Relaxed surfaces of Mn3Ge (Pm-3m)

Miller indices refer to the conventional cell with roughly a = 3.7 Å. A slab's termination, or an adsorbate's site, needn't be the most stable one. Unless it was free, the lattice is the bulk crystal's, which may come from another functional.

A (111) slab (8 Ge and 24 Mn atoms), relaxed in r2SCAN with the first 16 atoms held:
32
Lattice="5.4251 0 0 0 9.2635 0 0 0 20.9571" pbc="T T F"
Ge 2.713 4.631 5.8
Ge 0 9.263 5.8
Mn 2.713 0.087 5.933
Mn 1.348 2.34 5.859
Mn 4.077 2.34 5.859
Mn 0 4.719 5.933
Mn 1.364 6.972 5.859
Mn 4.061 6.972 5.859
Mn 1.356 0.729 8.132
Mn 4.069 0.729 8.132
Ge 0 2.985 8.089
Mn 1.356 5.361 8.132
Mn 4.069 5.361 8.132
Ge 2.713 7.617 8.089
Mn 2.713 3.097 8.17
Mn 0 7.729 8.17
Ge 2.713 1.364 10.277
Mn 1.354 3.731 10.34
Mn 4.071 3.731 10.34
Ge 0 5.995 10.277
Mn 1.359 8.363 10.34
Mn 4.066 8.363 10.34
Mn 0 1.448 10.389
Mn 2.713 6.08 10.389
Mn 1.337 2.13 12.583
Mn 4.088 2.13 12.583
Ge 2.713 4.399 12.582
Mn 1.376 6.761 12.583
Mn 4.049 6.761 12.583
Ge 0 9.031 12.582
Mn 0 4.486 12.667
Mn 2.713 9.118 12.667

A (111) slab with C added as an adsorbate (1 C, 16 Ge and 48 Mn atoms, net moment 2.6 μB), relaxed in r2SCAN with the first 32 atoms held:
65
Lattice="5.4251 9.2635 0 -5.4251 9.2635 0 0 0 20.9571" pbc="T T F"
Ge 0 -0.001 5.8
Ge -2.713 4.631 5.8
Ge 2.713 4.631 5.8
Ge 0 9.263 5.8
Mn -1.348 2.34 5.859
Mn 1.348 2.34 5.859
Mn 0 4.719 5.933
Mn -4.061 6.972 5.859
Mn -1.364 6.972 5.859
Mn 1.364 6.972 5.859
Mn 4.061 6.972 5.859
Mn -2.713 9.351 5.933
Mn 2.713 9.351 5.933
Mn -1.348 11.603 5.859
Mn 1.348 11.603 5.859
Mn 0 13.982 5.933
Ge 0 2.985 8.089
Mn -1.356 5.361 8.132
Mn 1.356 5.361 8.132
Ge -2.713 7.617 8.089
Ge 2.713 7.617 8.089
Mn -4.069 9.993 8.132
Mn -1.356 9.993 8.132
Mn 1.356 9.993 8.132
Mn 4.069 9.993 8.132
Ge 0 12.249 8.089
Mn -1.356 14.624 8.132
Mn 1.356 14.624 8.132
Mn 0 7.729 8.17
Mn -2.713 12.361 8.17
Mn 2.713 12.361 8.17
Mn 0 16.993 8.17
Mn -1.349 3.724 10.341
Mn 1.353 3.731 10.328
Ge 0.009 5.993 10.297
Mn -4.057 8.359 10.325
Mn -1.368 8.359 10.325
Mn 1.357 8.362 10.346
Mn 4.068 8.362 10.346
Ge -2.713 10.622 10.273
Ge 2.713 10.616 10.288
Mn -1.353 12.994 10.328
Mn 1.349 12.987 10.341
Ge -0.009 15.257 10.297
Mn 0.006 1.451 10.376
Mn -2.713 6.073 10.39
Mn 2.713 6.084 10.396
Mn -0.006 10.714 10.376
Ge -0.02 9.024 12.524
Ge -2.713 13.636 12.545
Ge 0.02 18.287 12.524
Mn -1.372 6.762 12.583
Mn 1.365 6.767 12.602
Mn 2.713 9.114 12.638
Mn -4.088 11.387 12.57
Mn -1.337 11.387 12.57
Mn 1.334 11.365 12.589
Mn 4.091 11.365 12.589
Ge 2.713 13.643 12.58
Mn -1.365 16.031 12.602
Mn 1.372 16.025 12.583
Mn 0.009 4.487 12.683
Mn -2.713 9.121 12.651
Mn -0.009 13.751 12.683
C 2.711 7.545 13.607

A (111) slab with O added as an adsorbate (16 Ge, 48 Mn and 1 O atoms, net moment 0.5 μB), relaxed in r2SCAN with the first 32 atoms held:
65
Lattice="5.4251 9.2635 0 -5.4251 9.2635 0 0 0 20.9571" pbc="T T F"
Ge 0 -0.001 5.8
Ge -2.713 4.631 5.8
Ge 2.713 4.631 5.8
Ge 0 9.263 5.8
Mn -1.348 2.34 5.859
Mn 1.348 2.34 5.859
Mn 0 4.719 5.933
Mn -4.061 6.972 5.859
Mn -1.364 6.972 5.859
Mn 1.364 6.972 5.859
Mn 4.061 6.972 5.859
Mn -2.713 9.351 5.933
Mn 2.713 9.351 5.933
Mn -1.348 11.603 5.859
Mn 1.348 11.603 5.859
Mn 0 13.982 5.933
Ge 0 2.985 8.089
Mn -1.356 5.361 8.132
Mn 1.356 5.361 8.132
Ge -2.713 7.617 8.089
Ge 2.713 7.617 8.089
Mn -4.069 9.993 8.132
Mn -1.356 9.993 8.132
Mn 1.356 9.993 8.132
Mn 4.069 9.993 8.132
Ge 0 12.249 8.089
Mn -1.356 14.624 8.132
Mn 1.356 14.624 8.132
Mn 0 7.729 8.17
Mn -2.713 12.361 8.17
Mn 2.713 12.361 8.17
Mn 0 16.993 8.17
Mn -1.359 3.735 10.35
Mn 1.359 3.735 10.35
Ge 0 5.982 10.258
Mn -4.077 8.377 10.347
Mn 4.077 8.377 10.346
Ge -2.711 10.629 10.274
Ge 2.711 10.629 10.274
Mn -1.347 12.993 10.321
Mn 1.347 12.993 10.321
Ge 0 15.262 10.272
Mn 0 1.462 10.397
Mn -2.718 6.078 10.397
Mn 2.718 6.078 10.397
Mn -1.377 8.33 10.354
Mn 1.377 8.33 10.354
Mn 0 10.726 10.361
Ge 0 9.116 12.501
Ge -2.647 13.64 12.547
Ge 2.647 13.64 12.547
Mn -4.08 11.377 12.595
Mn -1.333 11.406 12.567
Mn 1.333 11.406 12.567
Mn 4.08 11.377 12.595
Mn -1.364 16.04 12.58
Mn 1.365 16.04 12.58
Ge 0 18.306 12.604
Mn -1.41 6.741 12.701
Mn 1.41 6.742 12.702
Mn -2.72 9.125 12.694
Mn 2.72 9.126 12.694
Mn 0 13.756 12.655
Mn 0 4.438 12.757
O 0 6.017 13.763

A (111) slab with O added as an adsorbate (16 Ge, 48 Mn and 1 O atoms, net moment 1.3 μB), relaxed in r2SCAN with the first 32 atoms held:
65
Lattice="5.4251 9.2635 0 -5.4251 9.2635 0 0 0 20.9571" pbc="T T F"
Ge 0 -0.001 5.8
Ge -2.713 4.631 5.8
Ge 2.713 4.631 5.8
Ge 0 9.263 5.8
Mn -1.348 2.34 5.859
Mn 1.348 2.34 5.859
Mn 0 4.719 5.933
Mn -4.061 6.972 5.859
Mn -1.364 6.972 5.859
Mn 1.364 6.972 5.859
Mn 4.061 6.972 5.859
Mn -2.713 9.351 5.933
Mn 2.713 9.351 5.933
Mn -1.348 11.603 5.859
Mn 1.348 11.603 5.859
Mn 0 13.982 5.933
Ge 0 2.985 8.089
Mn -1.356 5.361 8.132
Mn 1.356 5.361 8.132
Ge -2.713 7.617 8.089
Ge 2.713 7.617 8.089
Mn -4.069 9.993 8.132
Mn -1.356 9.993 8.132
Mn 1.356 9.993 8.132
Mn 4.069 9.993 8.132
Ge 0 12.249 8.089
Mn -1.356 14.624 8.132
Mn 1.356 14.624 8.132
Mn 0 7.729 8.17
Mn -2.713 12.361 8.17
Mn 2.713 12.361 8.17
Mn 0 16.993 8.17
Mn -1.349 3.717 10.341
Mn 1.351 3.712 10.327
Ge 0.011 5.985 10.303
Mn -4.059 8.35 10.314
Mn -1.366 8.35 10.314
Mn 1.357 8.355 10.349
Mn 4.068 8.355 10.349
Ge -2.713 10.609 10.263
Ge 2.713 10.609 10.3
Mn -1.351 12.975 10.327
Mn 1.349 12.98 10.341
Ge -0.011 15.248 10.303
Mn 0.007 1.439 10.379
Mn -2.713 6.064 10.381
Mn 2.713 6.069 10.4
Mn -0.007 10.702 10.379
Mn -1.387 6.748 12.549
Ge -0.054 9.021 12.514
Ge -2.713 13.593 12.537
Mn 1.387 16.011 12.549
Ge 0.054 18.285 12.514
Mn 1.333 6.736 12.613
Mn -2.713 9.105 12.638
Mn 2.713 9.113 12.648
Mn -4.086 11.375 12.572
Mn -1.339 11.375 12.572
Mn 1.337 11.359 12.575
Mn 4.088 11.359 12.575
Ge 2.713 13.635 12.577
Mn -1.333 16 12.613
Mn 0 4.471 12.669
Mn 0 13.735 12.669
O 2.713 7.518 13.664

A (111) slab with O added as an adsorbate (16 Ge, 48 Mn and 1 O atoms, net moment 0.3 μB), relaxed in r2SCAN with the first 32 atoms held:
65
Lattice="5.4251 9.2635 0 -5.4251 9.2635 0 0 0 20.9571" pbc="T T F"
Mn 0 4.527 5.792
Mn -2.713 9.159 5.792
Mn 2.713 9.159 5.792
Mn 0 13.791 5.792
Mn -1.375 6.804 5.883
Mn 1.375 6.804 5.883
Ge 0 9.077 5.884
Mn -4.088 11.435 5.883
Mn -1.337 11.435 5.883
Mn 1.337 11.435 5.883
Mn 4.088 11.435 5.883
Ge -2.713 13.709 5.884
Ge 2.713 13.709 5.884
Mn -1.375 16.067 5.883
Mn 1.375 16.067 5.883
Ge 0 18.34 5.884
Mn 0 1.509 8.089
Mn -1.356 3.772 8.127
Mn 1.356 3.772 8.127
Mn -2.713 6.141 8.089
Mn 2.713 6.141 8.089
Mn -4.069 8.404 8.127
Mn -1.356 8.404 8.127
Mn 1.356 8.404 8.127
Mn 4.069 8.404 8.127
Mn 0 10.772 8.089
Mn -1.356 13.036 8.127
Mn 1.356 13.036 8.127
Ge 0 6.029 8.17
Ge -2.713 10.66 8.17
Ge 2.713 10.66 8.17
Ge 0 15.292 8.17
Mn 0 7.763 10.312
Mn -4.077 10.047 10.342
Mn -1.347 10.035 10.331
Mn 1.347 10.035 10.331
Mn 4.077 10.047 10.342
Ge 0 12.308 10.328
Mn -2.703 12.394 10.282
Mn 2.703 12.394 10.282
Mn -1.36 14.673 10.328
Mn 1.36 14.673 10.328
Mn 0 17.041 10.297
Ge 0 3.06 10.379
Mn -1.365 5.394 10.357
Mn 1.365 5.394 10.357
Ge -2.704 7.665 10.377
Ge 2.704 7.665 10.377
Mn -2.706 9.394 12.536
Mn 2.706 9.394 12.536
Mn 0 14.022 12.501
Mn -1.357 2.391 12.596
Mn 1.357 2.391 12.596
Mn 0 4.747 12.603
Mn -4.064 7.018 12.605
Mn 4.064 7.018 12.605
Ge 0 9.366 12.61
Mn -1.342 11.648 12.572
Mn 1.342 11.648 12.572
Ge -2.654 13.901 12.601
Ge 2.654 13.901 12.601
Ge 0 0.054 12.669
Mn -1.374 7.02 12.67
Mn 1.374 7.02 12.67
O 0 6.228 13.726

A (111) slab (16 Ge and 48 Mn atoms), relaxed in r2SCAN with the first 32 atoms held:
64
Lattice="5.4251 9.2635 0 -5.4251 9.2635 0 0 0 20.9571" pbc="T T F"
Ge 0 -0.001 5.8
Ge -2.713 4.631 5.8
Ge 2.713 4.631 5.8
Ge 0 9.263 5.8
Mn -1.348 2.34 5.859
Mn 1.348 2.34 5.859
Mn 0 4.719 5.933
Mn -4.061 6.972 5.859
Mn -1.364 6.972 5.859
Mn 1.364 6.972 5.859
Mn 4.061 6.972 5.859
Mn -2.713 9.351 5.933
Mn 2.713 9.351 5.933
Mn -1.348 11.603 5.859
Mn 1.348 11.603 5.859
Mn 0 13.982 5.933
Ge 0 2.985 8.089
Mn -1.356 5.361 8.132
Mn 1.356 5.361 8.132
Ge -2.713 7.617 8.089
Ge 2.713 7.617 8.089
Mn -4.069 9.993 8.132
Mn -1.356 9.993 8.132
Mn 1.356 9.993 8.132
Mn 4.069 9.993 8.132
Ge 0 12.249 8.089
Mn -1.356 14.624 8.132
Mn 1.356 14.624 8.132
Mn 0 7.729 8.17
Mn -2.713 12.361 8.17
Mn 2.713 12.361 8.17
Mn 0 16.993 8.17
Mn -1.352 3.731 10.342
Mn 1.352 3.731 10.342
Ge 0 5.993 10.279
Mn -4.066 8.362 10.341
Mn -1.362 8.36 10.34
Mn 1.362 8.36 10.341
Mn 4.066 8.362 10.341
Ge -2.713 10.626 10.278
Ge 2.713 10.626 10.278
Mn -1.352 12.994 10.34
Mn 1.352 12.994 10.34
Ge 0 15.257 10.278
Mn 0 1.447 10.389
Mn -2.713 6.076 10.39
Mn 2.713 6.076 10.39
Mn 0 10.71 10.389
Mn -1.374 6.759 12.586
Mn 1.375 6.759 12.587
Ge 0 9.032 12.584
Mn -4.087 11.392 12.584
Mn -1.339 11.393 12.582
Mn 1.339 11.393 12.582
Mn 4.087 11.392 12.584
Ge -2.711 13.663 12.583
Ge 2.711 13.663 12.583
Mn -1.375 16.025 12.583
Mn 1.375 16.025 12.583
Ge 0 18.295 12.581
Mn 0 4.482 12.67
Mn -2.712 9.115 12.67
Mn 2.713 9.116 12.67
Mn 0 13.747 12.667
